Relaxed structures from a DFT study of these cases:
- dimethylbis(methylcyclopentadienyl)hafnium adsorbed on β-Si3N4(0001) with 6.0 OH and 6.0 NH per nm²
- the reaction O-H* + Hf(MeCp)2Me2 → O-Hf(MeCp)2Me* + CH4 (Hf(MeCp)2Me2 = dimethylbis(methylcyclopentadienyl)hafnium) on β-Si3N4(0001) with 6.0 OH and 6.0 NH per nm²
- the reaction O-H* + Hf(MeCp)2Me2 → O-Hf(MeCp)Me2* + MeCpH (Hf(MeCp)2Me2 = dimethylbis(methylcyclopentadienyl)hafnium) on β-Si3N4(0001) with 6.0 OH and 6.0 NH per nm²

They can include metastable forms and reference structures, such as a clean host or a free molecule. Learned potentials proposed many of the starting structures, and made any amorphous part.

A slab (C14H56HfN60O9Si45), relaxed in r2SCAN+rVV10 with the first 60 atoms held:
185
Lattice="13.1581 0 0 -6.5791 11.3953 0 0 0 30" pbc="T T F"
H 10.907 0.976 6
H 6.859 1.361 6
H 1.971 1.461 6
H 4.328 4.775 6
H 0.28 5.159 6
H 8.55 5.26 6
H -2.251 8.573 6
H 6.859 8.958 6
H 1.971 9.058 6
H 4.546 1.866 6.36
H -0.657 2.727 6.36
H 9.268 3.005 6.359
H -2.033 5.664 6.36
H 5.922 6.525 6.36
H 2.69 6.803 6.359
H 4.546 9.463 6.36
H -0.657 10.323 6.36
H -3.89 10.602 6.359
N 8.772 0 7.197
Si 10.487 0.212 7.197
Si 7.731 1.378 7.197
Si 1.52 2.207 7.197
N -0.203 2.392 7.197
N 4.609 2.426 7.197
N 8.752 2.779 7.197
N 2.193 3.798 7.197
Si 3.908 4.011 7.197
Si 1.152 5.177 7.197
Si 8.099 6.006 7.197
N -1.97 6.225 7.197
N 6.376 6.19 7.197
N 2.173 6.577 7.197
N -4.386 7.597 7.197
Si -2.672 7.809 7.197
Si 7.731 8.975 7.197
Si 1.52 9.804 7.197
N -0.203 9.989 7.197
N 4.609 10.023 7.197
N -4.406 10.375 7.197
N 4.386 0 8.649
N 10.985 1.02 8.649
N 1.97 1.372 8.649
N 6.782 1.406 8.649
Si 5.059 1.591 8.649
Si -1.152 2.42 8.649
Si 9.251 3.586 8.649
N -2.193 3.798 8.649
N 4.406 4.818 8.649
N 0.203 5.205 8.649
N 8.549 5.171 8.649
Si -1.52 5.39 8.649
Si 5.427 6.218 8.649
Si 2.672 7.384 8.649
N 4.386 7.597 8.649
N -2.173 8.617 8.649
N 1.97 8.969 8.649
N 6.782 9.003 8.649
Si 5.059 9.188 8.649
Si -1.152 10.017 8.649
Si -3.908 11.183 8.649
Si 10.487 0.2 10.099
Si 7.739 1.39 10.097
Si 1.507 2.212 10.094
N -0.22 2.39 10.1
N 4.615 2.411 10.099
N 8.764 2.79 10.099
N 2.194 3.802 10.115
Si 3.914 3.999 10.098
Si 1.161 5.191 10.099
Si 8.085 6.008 10.099
N -1.967 6.203 10.101
N 6.359 6.2 10.099
N 2.189 6.59 10.1
N -4.386 7.597 10.123
Si -2.664 7.793 10.099
Si 7.74 8.989 10.098
Si 1.502 9.806 10.097
N -0.223 9.992 10.102
N 4.614 10.008 10.103
N -4.393 10.389 10.101
N 2.189 11.394 10.113
N 1.97 1.388 11.537
N 6.797 1.429 11.547
N 4.421 4.799 11.546
N 0.22 5.229 11.549
N 8.523 5.172 11.55
N 1.942 8.972 11.547
N 10.979 0.996 11.552
Si 5.078 1.588 11.562
Si -1.16 2.392 11.568
Si 9.247 3.6 11.563
Si -1.5 5.374 11.562
Si 5.416 6.211 11.562
Si 2.665 7.403 11.564
N -2.161 8.586 11.552
N 6.801 9.025 11.552
Si 5.081 9.192 11.569
Si -1.168 9.999 11.567
Si -3.913 11.204 11.566
N 4.387 0 11.665
N 10.967 3.787 11.661
N 4.386 7.605 11.67
N -0.14 2.385 12.939
Si 10.466 0.231 13.024
Si 7.728 1.356 13.012
Si 1.548 2.23 12.995
N 4.579 2.45 12.97
N 8.753 2.733 12.97
Si 3.899 4.027 13.012
Si 1.147 5.156 13.019
Si 8.117 6.014 13.016
N -2.015 6.227 12.965
N 6.413 6.221 12.969
N 2.175 6.536 12.97
Si -2.681 7.807 13.018
Si 7.741 8.956 13.014
Si 1.53 9.814 13.011
N -0.173 10.009 12.975
N 4.58 10.05 12.993
N -4.407 10.335 12.966
N 2.205 3.811 13.132
N 2.185 11.391 13.116
N -4.381 7.593 13.153
H 4.098 1.829 13.622
H 9.517 2.653 13.64
H -2.47 5.606 13.633
H 2.947 6.438 13.629
H 6.114 6.941 13.625
H 4.076 9.427 13.626
H -0.481 10.717 13.642
H -0.557 2.851 13.738
H -3.671 10.303 13.672
H 6.018 1.947 14.242
H 8.436 4.231 14.24
H 5.275 5.208 14.234
H 1.883 8.036 14.234
H 5.995 9.522 14.178
O 10.838 1.131 14.328
O 6.753 1.317 14.322
O 2.124 1.459 14.313
O 4.36 4.892 14.32
O 0.189 5.13 14.338
O 8.627 5.179 14.325
H -0.546 5.759 14.264
O -2.208 8.642 14.332
O 6.741 8.908 14.31
H -1.302 8.98 14.256
O 2.068 8.987 14.315
H 1.855 0.536 14.402
H 11.649 0.963 14.837
H 6.478 11.083 15.67
H 3.506 0.241 15.854
H 0.132 1.457 15.86
H -3.733 9.984 15.93
H 4.176 2.435 16.217
C -0.09 0.524 16.382
C -3.413 10.845 16.526
H 1.639 3.066 16.728
H 5.036 9.482 16.663
H 12.078 0.596 16.842
H 7.613 8.473 16.874
H -2.525 10.5 17.07
H 5.047 1.386 17.346
C 4.391 2.253 17.271
H 4.939 3.122 17.645
C 1.862 2.59 17.672
C 7.547 8.986 17.823
C 5.012 9.504 17.753
Hf 1.519 0.081 17.907
C 3.125 2.081 18.041
H 4.537 8.577 18.085
H 4.373 10.331 18.064
C 6.383 9.604 18.334
H -3.546 8.812 18.631
C 0.952 2.371 18.736
H -0.093 2.644 18.743
C -4.558 9.166 18.751
C 2.981 1.505 19.333
C 6.738 10.216 19.563
C 1.649 1.716 19.771
C -5.055 9.925 19.83
H 3.769 1.03 19.899
H 6.066 10.766 20.206
H 1.235 1.404 20.718
H -4.497 10.235 20.701

A slab (H36N60O9Si45), relaxed in r2SCAN+rVV10 with the first 60 atoms held:
150
Lattice="13.1581 0 0 -6.5791 11.3953 0 0 0 30" pbc="T T F"
H 10.907 0.976 6
H 6.859 1.361 6
H 1.971 1.461 6
H 4.328 4.775 6
H 0.28 5.159 6
H 8.55 5.26 6
H -2.251 8.573 6
H 6.859 8.958 6
H 1.971 9.058 6
H 4.546 1.866 6.36
H -0.657 2.727 6.36
H 9.268 3.005 6.359
H -2.033 5.664 6.36
H 5.922 6.525 6.36
H 2.69 6.803 6.359
H 4.546 9.463 6.36
H -0.657 10.323 6.36
H -3.89 10.602 6.359
N 8.772 0 7.197
Si 10.487 0.212 7.197
Si 7.731 1.378 7.197
Si 1.52 2.207 7.197
N -0.203 2.392 7.197
N 4.609 2.426 7.197
N 8.752 2.779 7.197
N 2.193 3.798 7.197
Si 3.908 4.011 7.197
Si 1.152 5.177 7.197
Si 8.099 6.006 7.197
N -1.97 6.225 7.197
N 6.376 6.19 7.197
N 2.173 6.577 7.197
N -4.386 7.597 7.197
Si -2.672 7.809 7.197
Si 7.731 8.975 7.197
Si 1.52 9.804 7.197
N -0.203 9.989 7.197
N 4.609 10.023 7.197
N -4.406 10.375 7.197
N 4.386 0 8.649
N 10.985 1.02 8.649
N 1.97 1.372 8.649
N 6.782 1.406 8.649
Si 5.059 1.591 8.649
Si -1.152 2.42 8.649
Si 9.251 3.586 8.649
N -2.193 3.798 8.649
N 4.406 4.818 8.649
N 0.203 5.205 8.649
N 8.549 5.171 8.649
Si -1.52 5.39 8.649
Si 5.427 6.218 8.649
Si 2.672 7.384 8.649
N 4.386 7.597 8.649
N -2.173 8.617 8.649
N 1.97 8.969 8.649
N 6.782 9.003 8.649
Si 5.059 9.188 8.649
Si -1.152 10.017 8.649
Si -3.908 11.183 8.649
N 8.771 0.004 10.121
Si 10.492 0.201 10.096
Si 7.738 1.394 10.098
Si 1.505 2.209 10.098
N -0.221 2.393 10.099
N 4.613 2.409 10.099
N 8.763 2.793 10.101
N 2.195 3.796 10.116
Si 3.914 3.998 10.101
Si 1.159 5.184 10.098
Si 8.08 6.008 10.098
N -1.966 6.207 10.1
N 6.355 6.197 10.102
N 2.18 6.591 10.1
N -4.386 7.597 10.12
Si -2.665 7.794 10.098
Si 7.741 8.987 10.097
Si 1.509 9.809 10.099
N -0.218 9.992 10.102
N 4.613 10.009 10.097
N -4.39 10.386 10.099
N 10.992 0.999 11.547
N 1.941 1.372 11.548
N 6.796 1.432 11.549
N 0.214 5.191 11.54
N -2.162 8.591 11.549
N 6.8 9.027 11.548
Si 5.073 1.592 11.565
Si -1.163 2.408 11.563
Si 9.242 3.609 11.563
N 4.414 4.794 11.552
N 8.518 5.177 11.55
Si -1.499 5.382 11.562
Si 5.407 6.206 11.567
Si 2.659 7.397 11.568
N 1.96 8.985 11.557
Si 5.079 9.184 11.557
Si -1.165 10.001 11.563
Si -3.913 11.2 11.563
N 4.388 -0.001 11.665
N 10.961 3.797 11.664
N 4.382 7.602 11.659
N 2.131 6.529 12.93
Si 10.469 0.229 13.009
Si 7.726 1.371 13.013
Si 1.535 2.212 13.017
N -0.172 2.406 12.975
N 4.559 2.449 12.967
N 8.754 2.741 12.972
Si 3.881 4.035 13.027
Si 1.146 5.153 13.012
Si 8.112 6.019 13.018
N -2.011 6.243 12.963
N 6.411 6.223 12.968
Si -2.688 7.816 13.015
Si 7.731 8.956 13.015
Si 1.538 9.82 13.005
N -0.165 10.018 12.975
N 4.57 10.048 12.962
N -4.398 10.329 12.968
N 8.768 0.012 13.148
N 2.185 3.791 13.142
N -4.386 7.599 13.147
H 4.092 1.829 13.628
H 9.524 2.65 13.634
H -0.47 3.129 13.631
H -2.456 5.621 13.637
H 6.092 6.917 13.643
H 4.116 9.413 13.615
H -3.628 10.235 13.63
H -0.468 10.751 13.617
H 2.589 6.796 13.794
H 1.87 0.429 14.243
H 11.838 1.403 14.245
H 6.009 1.953 14.241
H -1.304 8.999 14.217
H 6.028 9.575 14.232
O 10.923 1.083 14.324
O 6.744 1.322 14.318
O 2.058 1.379 14.32
H 8.439 4.242 14.253
O 4.356 4.859 14.346
O 0.173 5.102 14.323
H 5.272 5.168 14.278
O 8.634 5.19 14.324
H -0.521 5.777 14.288
O -2.22 8.688 14.314
O 6.748 8.93 14.318
O 2.084 8.955 14.3
H 2.091 9.45 15.124

A slab (C13H52HfN60O9Si45), relaxed in r2SCAN+rVV10 with the first 60 atoms held:
180
Lattice="13.1581 0 0 -6.5791 11.3953 0 0 0 30" pbc="T T F"
H 10.907 0.976 6
H 6.859 1.361 6
H 1.971 1.461 6
H 4.328 4.775 6
H 0.28 5.159 6
H 8.55 5.26 6
H -2.251 8.573 6
H 6.859 8.958 6
H 1.971 9.058 6
H 4.546 1.866 6.36
H -0.657 2.727 6.36
H 9.268 3.005 6.359
H -2.033 5.664 6.36
H 5.922 6.525 6.36
H 2.69 6.803 6.359
H 4.546 9.463 6.36
H -0.657 10.323 6.36
H -3.89 10.602 6.359
N 8.772 0 7.197
Si 10.487 0.212 7.197
Si 7.731 1.378 7.197
Si 1.52 2.207 7.197
N -0.203 2.392 7.197
N 4.609 2.426 7.197
N 8.752 2.779 7.197
N 2.193 3.798 7.197
Si 3.908 4.011 7.197
Si 1.152 5.177 7.197
Si 8.099 6.006 7.197
N -1.97 6.225 7.197
N 6.376 6.19 7.197
N 2.173 6.577 7.197
N -4.386 7.597 7.197
Si -2.672 7.809 7.197
Si 7.731 8.975 7.197
Si 1.52 9.804 7.197
N -0.203 9.989 7.197
N 4.609 10.023 7.197
N -4.406 10.375 7.197
N 4.386 0 8.649
N 10.985 1.02 8.649
N 1.97 1.372 8.649
N 6.782 1.406 8.649
Si 5.059 1.591 8.649
Si -1.152 2.42 8.649
Si 9.251 3.586 8.649
N -2.193 3.798 8.649
N 4.406 4.818 8.649
N 0.203 5.205 8.649
N 8.549 5.171 8.649
Si -1.52 5.39 8.649
Si 5.427 6.218 8.649
Si 2.672 7.384 8.649
N 4.386 7.597 8.649
N -2.173 8.617 8.649
N 1.97 8.969 8.649
N 6.782 9.003 8.649
Si 5.059 9.188 8.649
Si -1.152 10.017 8.649
Si -3.908 11.183 8.649
N 8.773 0.002 10.116
Si 10.493 0.2 10.098
Si 7.74 1.389 10.098
Si 1.505 2.207 10.098
N -0.219 2.398 10.097
N 4.614 2.404 10.103
N 8.771 2.785 10.092
N 2.193 3.797 10.121
Si 3.914 3.992 10.097
Si 1.162 5.19 10.098
Si 8.082 6.01 10.089
N -1.962 6.215 10.103
N 6.356 6.195 10.098
N 2.186 6.591 10.1
N 8.768 7.597 10.117
Si -2.669 7.803 10.117
Si 7.738 8.987 10.096
Si 1.509 9.806 10.097
N -0.221 9.986 10.108
N 4.617 10.008 10.099
N -4.394 10.386 10.099
N 11.003 0.995 11.548
N 1.94 1.37 11.55
Si 9.259 3.601 11.545
N 4.412 4.791 11.547
N 8.521 5.163 11.528
N 1.988 8.991 11.54
N 6.796 9.024 11.548
N 6.802 1.425 11.551
Si 5.081 1.577 11.568
Si -1.161 2.41 11.559
N 0.224 5.23 11.55
Si -1.495 5.398 11.566
Si 5.408 6.201 11.557
Si 2.667 7.407 11.562
N -2.194 8.593 11.589
Si 5.075 9.184 11.561
Si -1.163 9.983 11.578
Si -3.91 11.196 11.56
N -2.183 3.808 11.653
N 4.388 7.595 11.663
N -2.193 11.387 11.666
N 8.791 2.723 12.942
N -0.145 9.947 12.942
Si 10.475 0.223 13.015
Si 7.738 1.363 13.015
Si 1.535 2.217 13.013
N -0.168 2.428 12.967
N 4.569 2.446 12.966
Si 3.891 4.02 13.015
Si 1.157 5.159 13.015
Si 8.106 5.997 12.985
N -2.009 6.241 12.985
N 6.405 6.207 12.961
N 2.177 6.535 12.966
Si 7.73 8.94 13.007
Si 1.541 9.814 13.009
N 4.579 10.041 12.975
N -4.403 10.321 12.97
N 8.778 0.001 13.144
N 8.758 7.574 13.131
Si -2.685 7.823 13.084
N 2.194 3.795 13.15
H 9.564 2.623 13.6
H -0.466 3.154 13.619
H -2.484 5.6 13.619
H 2.934 6.47 13.645
H 6.107 6.923 13.622
H 4.095 9.421 13.626
H -3.623 10.217 13.619
H 4.13 1.833 13.651
H -0.647 9.946 13.822
H 8.451 4.169 14.126
H 1.867 0.405 14.166
H 11.854 1.416 14.219
H 5.269 5.193 14.239
H -0.55 5.762 14.231
H 6.018 9.545 14.223
O 10.943 1.091 14.318
O 2.032 1.356 14.31
O 6.818 1.45 14.345
H 6.072 2.06 14.254
O 4.352 4.884 14.321
O 0.168 5.111 14.314
O 8.611 5.122 14.268
H 1.825 8.074 14.321
O 6.757 8.919 14.323
O 2.077 9.01 14.33
O -2.281 8.625 14.43
H 4.55 0.04 14.667
H 8.616 6.923 15.583
H -2.378 5.106 15.726
C -1.869 11.232 15.714
H 0.302 10.745 15.792
H -0.301 6.817 16.242
H 0.561 8.359 16.236
C -0.646 10.848 16.296
C -4.1 7.218 16.515
Hf -2.21 8.864 16.457
H 2.686 0.13 16.601
C -0.25 7.803 16.713
C -2.858 11.244 16.724
C -2.427 5.242 16.805
H 7.895 9.045 17.026
H 10.134 4.413 17.196
H -1.42 5.15 17.212
C -3.056 6.543 17.181
C -4.474 8.353 17.278
C -0.85 10.656 17.686
H 0.048 7.629 17.75
C -2.213 10.913 17.944
H 1.045 9.827 18.246
C -2.784 7.272 18.37
C -3.676 8.359 18.447
C 0.206 10.357 18.696
H -2.674 10.899 18.917
H -2.029 7.015 19.098
H 0.59 11.287 19.123
H -3.739 9.065 19.257
H -0.18 9.752 19.518

A slab (C13H52HfN60O9Si45), relaxed in r2SCAN+rVV10 with the first 60 atoms held:
180
Lattice="13.1581 0 0 -6.5791 11.3953 0 0 0 30" pbc="T T F"
H 10.907 0.976 6
H 6.859 1.361 6
H 1.971 1.461 6
H 4.328 4.775 6
H 0.28 5.159 6
H 8.55 5.26 6
H -2.251 8.573 6
H 6.859 8.958 6
H 1.971 9.058 6
H 4.546 1.866 6.36
H -0.657 2.727 6.36
H 9.268 3.005 6.359
H -2.033 5.664 6.36
H 5.922 6.525 6.36
H 2.69 6.803 6.359
H 4.546 9.463 6.36
H -0.657 10.323 6.36
H -3.89 10.602 6.359
N 8.772 0 7.197
Si 10.487 0.212 7.197
Si 7.731 1.378 7.197
Si 1.52 2.207 7.197
N -0.203 2.392 7.197
N 4.609 2.426 7.197
N 8.752 2.779 7.197
N 2.193 3.798 7.197
Si 3.908 4.011 7.197
Si 1.152 5.177 7.197
Si 8.099 6.006 7.197
N -1.97 6.225 7.197
N 6.376 6.19 7.197
N 2.173 6.577 7.197
N -4.386 7.597 7.197
Si -2.672 7.809 7.197
Si 7.731 8.975 7.197
Si 1.52 9.804 7.197
N -0.203 9.989 7.197
N 4.609 10.023 7.197
N -4.406 10.375 7.197
N 4.386 0 8.649
N 10.985 1.02 8.649
N 1.97 1.372 8.649
N 6.782 1.406 8.649
Si 5.059 1.591 8.649
Si -1.152 2.42 8.649
Si 9.251 3.586 8.649
N -2.193 3.798 8.649
N 4.406 4.818 8.649
N 0.203 5.205 8.649
N 8.549 5.171 8.649
Si -1.52 5.39 8.649
Si 5.427 6.218 8.649
Si 2.672 7.384 8.649
N 4.386 7.597 8.649
N -2.173 8.617 8.649
N 1.97 8.969 8.649
N 6.782 9.003 8.649
Si 5.059 9.188 8.649
Si -1.152 10.017 8.649
Si -3.908 11.183 8.649
N 8.773 0.003 10.115
Si 10.493 0.2 10.097
Si 7.739 1.39 10.098
Si 1.506 2.208 10.098
N -0.219 2.399 10.097
N 4.613 2.404 10.103
N 8.768 2.787 10.094
N 2.193 3.797 10.122
Si 3.914 3.993 10.098
Si 1.161 5.19 10.098
Si 8.082 6.009 10.092
N -1.963 6.214 10.102
N 6.357 6.196 10.098
N 2.186 6.59 10.1
N 8.769 7.597 10.117
Si -2.669 7.802 10.114
Si 7.739 8.987 10.096
Si 1.509 9.808 10.096
N -0.221 9.985 10.107
N 4.618 10.008 10.099
N -4.393 10.387 10.099
N 11.002 0.997 11.546
N 1.942 1.371 11.549
N 6.801 1.425 11.55
N 4.411 4.793 11.548
N 0.221 5.227 11.55
N 8.519 5.167 11.534
N 1.987 8.991 11.536
N 6.797 9.024 11.547
Si 5.081 1.578 11.569
Si -1.163 2.411 11.558
Si 9.25 3.601 11.551
Si -1.499 5.394 11.564
Si 5.409 6.202 11.558
Si 2.666 7.407 11.562
N -2.189 8.592 11.583
Si 5.076 9.185 11.561
Si -1.158 9.983 11.58
Si -3.907 11.197 11.561
N -2.19 3.805 11.656
N 4.387 7.597 11.663
N -2.189 11.386 11.671
N -0.135 9.949 12.942
Si 10.48 0.226 13.014
Si 7.733 1.354 13.015
Si 1.534 2.218 13.012
N -0.169 2.429 12.965
N 4.57 2.448 12.967
N 8.773 2.726 12.952
Si 3.889 4.022 13.016
Si 1.153 5.16 13.016
Si 8.106 6.003 12.993
N -2.011 6.237 12.983
N 6.404 6.21 12.963
N 2.171 6.536 12.963
Si 7.733 8.943 13.006
Si 1.552 9.815 13.005
N 4.584 10.044 12.975
N -4.398 10.322 12.971
N 8.785 0.003 13.138
N 8.762 7.579 13.134
Si -2.68 7.822 13.075
N 2.191 3.797 13.153
H 4.125 1.835 13.648
H 9.546 2.627 13.609
H -0.467 3.153 13.618
H -2.494 5.598 13.613
H 2.921 6.481 13.65
H 6.102 6.927 13.622
H 4.099 9.426 13.626
H -3.616 10.213 13.617
H -0.622 10.076 13.821
H 1.869 0.407 14.162
H 11.856 1.417 14.222
H 8.437 4.186 14.152
H 5.267 5.193 14.243
H -0.567 5.761 14.207
H 6.021 9.547 14.225
O 10.944 1.095 14.317
O 2.03 1.358 14.308
O 6.8 1.393 14.343
H 6.067 2.023 14.272
O 4.35 4.885 14.323
O 0.159 5.12 14.313
O 8.608 5.137 14.283
O 6.76 8.921 14.322
O 2.12 9.022 14.317
H 1.831 8.1 14.361
O -2.261 8.633 14.407
H 4.454 0.068 14.781
H 8.308 7.371 15.745
C -2.037 11.209 15.827
H -2.784 5.656 15.891
H 0.036 7.021 16.112
H 0.662 8.678 16.148
H 0.158 11.008 16.082
Hf -2.141 8.767 16.427
C -0.833 10.951 16.505
H -4.157 11.167 16.525
C -3.038 6.407 16.622
C -4.144 7.288 16.555
C -0.049 7.993 16.611
C -3.108 11.022 16.733
H -0.598 5.413 17.616
H 0.286 7.841 17.64
C -4.137 8.077 17.721
C -2.362 6.618 17.847
C -1.136 10.633 17.856
H -4.85 8.85 17.963
C -2.539 10.696 17.991
C -1.263 5.777 18.399
C -3.029 7.674 18.512
H 0.796 10.013 18.54
H -1.691 4.905 18.902
C -0.144 10.387 18.944
H -3.089 10.521 18.904
H -0.665 6.32 19.13
H -2.754 8.073 19.478
H 0.07 11.316 19.479
H -0.514 9.665 19.674

A slab (C8H48HfN60O9Si45), relaxed in r2SCAN+rVV10 with the first 60 atoms held:
171
Lattice="13.1581 0 0 -6.5791 11.3953 0 0 0 30" pbc="T T F"
H 10.907 0.976 6
H 6.859 1.361 6
H 1.971 1.461 6
H 4.328 4.775 6
H 0.28 5.159 6
H 8.55 5.26 6
H -2.251 8.573 6
H 6.859 8.958 6
H 1.971 9.058 6
H 4.546 1.866 6.36
H -0.657 2.727 6.36
H 9.269 3.005 6.359
H -2.033 5.664 6.36
H 5.922 6.525 6.36
H 2.689 6.803 6.359
H 4.546 9.463 6.36
H -0.657 10.323 6.36
H -3.89 10.602 6.359
N 8.772 0 7.197
Si 10.487 0.212 7.197
Si 7.731 1.379 7.197
Si 1.52 2.207 7.197
N -0.203 2.392 7.197
N 4.609 2.426 7.197
N 8.752 2.779 7.197
N 2.193 3.798 7.197
Si 3.908 4.011 7.197
Si 1.152 5.177 7.197
Si 8.099 6.006 7.197
N -1.97 6.225 7.197
N 6.376 6.191 7.197
N 2.173 6.577 7.197
N -4.386 7.597 7.197
Si -2.672 7.809 7.197
Si 7.731 8.975 7.197
Si 1.52 9.804 7.197
N -0.203 9.989 7.197
N 4.609 10.023 7.197
N -4.406 10.375 7.197
N 4.386 0 8.649
N 10.985 1.02 8.649
N 1.97 1.372 8.649
N 6.783 1.406 8.649
Si 5.059 1.591 8.649
Si -1.152 2.42 8.649
Si 9.251 3.586 8.649
N -2.193 3.799 8.649
N 4.406 4.818 8.649
N 0.203 5.205 8.649
N 8.549 5.171 8.649
Si -1.52 5.389 8.649
Si 5.427 6.218 8.649
Si 2.672 7.384 8.649
N 4.386 7.597 8.649
N -2.173 8.617 8.649
N 1.97 8.969 8.649
N 6.782 9.003 8.649
Si 5.059 9.188 8.649
Si -1.152 10.017 8.649
Si -3.908 11.183 8.649
N 8.771 0 10.121
Si 10.492 0.199 10.098
Si 7.74 1.391 10.098
Si 1.51 2.212 10.102
N -0.219 2.394 10.102
N 4.614 2.411 10.097
N 8.768 2.79 10.1
N 2.193 3.802 10.116
Si 3.913 3.998 10.095
Si 1.159 5.19 10.097
Si 8.085 6.006 10.099
N -1.967 6.206 10.099
N 6.359 6.193 10.098
N 2.184 6.591 10.1
N -4.384 7.595 10.12
Si -2.664 7.795 10.1
Si 7.74 8.984 10.095
Si 1.502 9.807 10.098
N -0.224 9.996 10.102
N 4.612 10.005 10.099
N -4.398 10.389 10.099
N 6.799 1.43 11.549
N 4.418 4.795 11.543
N 0.217 5.229 11.548
N 8.522 5.17 11.55
N 1.939 8.973 11.55
N 6.791 8.993 11.536
N 10.996 0.993 11.551
N 1.962 1.39 11.555
Si 5.077 1.588 11.559
Si -1.157 2.401 11.569
Si 9.248 3.601 11.564
Si -1.504 5.388 11.566
Si 5.415 6.205 11.56
Si 2.661 7.403 11.563
N -2.164 8.591 11.552
Si 5.077 9.179 11.558
Si -1.173 10.005 11.565
Si -3.922 11.202 11.565
N 4.382 0.005 11.662
N -2.188 3.795 11.669
N 4.381 7.595 11.662
N -4.444 10.323 12.925
Si 10.469 0.218 13.014
Si 7.731 1.358 13.015
Si 1.548 2.205 13.031
N -0.159 2.407 12.979
N 4.571 2.451 12.967
N 8.761 2.729 12.97
Si 3.887 4.028 13.007
Si 1.15 5.159 13.01
Si 8.115 6.01 13.018
N -2.019 6.248 12.966
N 6.411 6.215 12.968
N 2.173 6.537 12.972
Si -2.697 7.831 13.024
Si 7.725 8.95 13.002
Si 1.531 9.814 13.016
N -0.171 10.02 12.97
N 4.569 10.037 12.967
N 2.192 3.805 13.129
N 2.191 11.393 13.146
N 8.765 7.591 13.152
H 4.102 1.824 13.619
H 9.531 2.636 13.632
H -0.468 3.121 13.638
H -2.478 5.627 13.633
H 2.947 6.437 13.629
H 6.11 6.935 13.625
H 4.101 9.415 13.625
H -0.48 10.731 13.631
H -3.944 10.562 13.773
H 6.018 1.97 14.22
H 8.448 4.226 14.243
H 5.265 5.218 14.218
H 1.871 8.031 14.235
H -1.298 8.974 14.243
H 6.019 9.562 14.217
O 10.92 1.083 14.323
O 6.742 1.329 14.317
O 2.073 1.399 14.339
H 11.837 1.396 14.262
O 4.349 4.905 14.303
O 0.174 5.113 14.321
O 8.632 5.176 14.322
H -0.555 5.752 14.256
O -2.213 8.665 14.339
O 6.74 8.915 14.31
O 2.053 8.982 14.32
H -4.694 9.627 15.89
H -0.188 2.983 16.158
H -2.234 10.671 16.22
Hf 1.998 1.347 16.31
H 2.768 3.959 16.324
H 12.286 1.399 16.578
H 4.245 3.066 16.672
C -4.38 10.299 16.675
C -0.033 2.075 16.761
C 3.173 3.11 16.892
C -3.089 10.846 16.856
C -5.199 10.769 17.733
H -0.102 2.388 17.809
H 6.913 10.541 17.875
C 3.463 0.254 18.026
H 3.076 3.348 17.956
H 4.294 0.814 18.428
C 2.161 0.196 18.58
C 1.696 0.879 19.824
H 0.609 0.959 19.847
H 2.117 1.881 19.918
H 2.004 0.314 20.708
